Relaxed structures from a DFT study of the aqueous cleavage of the Si-O bond of Si(CH3)3-OSiH3 (a cluster model of a low-k organosilicate) by water (helped by H2SO4); 3 further explicit waters, its parts already together

They can include metastable forms and fragments. Learned potentials proposed many of the starting structures.

The reactants' complex (3 C, 22 H, 9 O, 1 S and 2 Si atoms, singlet), relaxed in B3LYP-D4 in a continuum of water:
37
pbc="F F F"
C -1.765 -0.168 -2.087
Si -0.478 1.077 -2.597
C -0.756 2.742 -1.82
C -0.348 1.195 -4.451
O 1.021 0.532 -2.01
Si 2.021 -0.741 -2.385
O 1.275 -2.912 2.761
O 1.526 0.984 2.671
S 1.007 0.547 1.38
O -0.434 0.748 1.238
O 1.422 -0.805 1.004
O 1.71 1.535 0.351
O -0.8 -1.993 3.955
O 0.108 0.207 4.924
O -2.198 -1.214 1.949
H -1.798 -0.273 -0.992
H -2.762 0.149 -2.434
H -1.553 -1.158 -2.524
H 0.069 3.433 -2.059
H -1.691 3.182 -2.207
H -0.842 2.667 -0.726
H 0.463 1.879 -4.751
H -1.293 1.58 -4.869
H -0.155 0.21 -4.906
H 2.346 -0.705 -3.83
H 3.256 -0.585 -1.587
H 1.36 -2.029 -2.068
H 0.04 -2.412 3.534
H 1.433 -2.175 2.124
H 1.476 1.254 -0.583
H 2.066 -2.947 3.321
H -0.486 -1.113 4.384
H -1.403 -1.728 3.163
H 0.608 0.581 4.161
H -0.579 0.861 5.128
H -2.267 -1.884 1.251
H -1.598 -0.518 1.588

The products' complex (3 C, 22 H, 9 O, 1 S and 2 Si atoms, singlet), relaxed in B3LYP-D4 in a continuum of water:
37
pbc="F F F"
C -1.199 -3.096 -0.613
Si -0.781 -1.513 -1.497
C 0.679 -1.693 -2.633
C -2.269 -0.776 -2.336
O -1.673 0.541 1.711
Si -2.82 1.745 1.741
O 3.477 0.69 -0.718
O 1.356 -1.287 1.599
S 1.908 -0.184 2.603
O 3.094 0.408 1.985
O 2.188 -0.921 3.817
O 0.828 0.812 2.755
O -0.249 -0.391 -0.326
O 1.148 1.692 -0.973
O 0.964 3.075 1.167
H -2.004 -2.934 0.123
H -1.542 -3.86 -1.33
H -0.321 -3.495 -0.081
H 1.562 -2.056 -2.082
H 0.458 -2.414 -3.437
H 0.936 -0.728 -3.1
H -2.666 -1.464 -3.101
H -3.072 -0.581 -1.606
H -2.014 0.176 -2.83
H -3.436 1.849 3.086
H -3.836 1.356 0.739
H -2.215 3.053 1.382
H 0.902 2.342 1.823
H 2.115 1.334 -0.944
H 0.831 -0.903 0.831
H 4.212 1.3 -0.883
H -0.922 -0.053 0.326
H 3.451 0.562 0.26
H -0.834 0.651 2.22
H 0.561 0.885 -0.775
H 1.048 2.309 -0.153
H 0.132 3.568 1.248

An intermediate (3 C, 22 H, 9 O, 1 S and 2 Si atoms, singlet), relaxed in B3LYP-D4 in a continuum of water:
37
pbc="F F F"
C -0.672 -1.162 0.715
Si -0.57 0.649 1.17
C -1.308 1.26 2.773
C 0.278 1.901 0.075
O 1.226 0.294 2.158
Si 1.529 -0.295 3.701
O 3.022 -0.126 0.377
O 0.777 -1.838 -3.925
S 1.45 -0.622 -3.151
O 1.652 -1.083 -1.775
O 2.682 -0.377 -3.879
O 0.501 0.497 -3.223
O -2.311 0.902 0.2
O -2.076 0.252 -2.337
O -1.546 -2.421 -2.877
H 0.287 -1.684 0.83
H -1.411 -1.652 1.37
H -1.013 -1.289 -0.322
H -2.286 1.738 2.616
H -0.642 1.997 3.248
H -1.458 0.429 3.482
H -0.363 2.792 -0.025
H 0.433 1.488 -0.933
H 1.25 2.22 0.474
H 0.553 -1.362 4.012
H 2.909 -0.83 3.702
H 1.395 0.81 4.674
H -1.454 -2.902 -2.04
H 3.475 0.699 0.143
H -0.115 -2.092 -3.503
H 2.561 -0.414 -0.448
H -1.157 0.437 -2.653
H -2.713 1.783 0.276
H 1.964 0.142 1.46
H -2.668 0.712 -2.952
H -2.267 0.69 -0.785
H -1.913 -1.541 -2.628
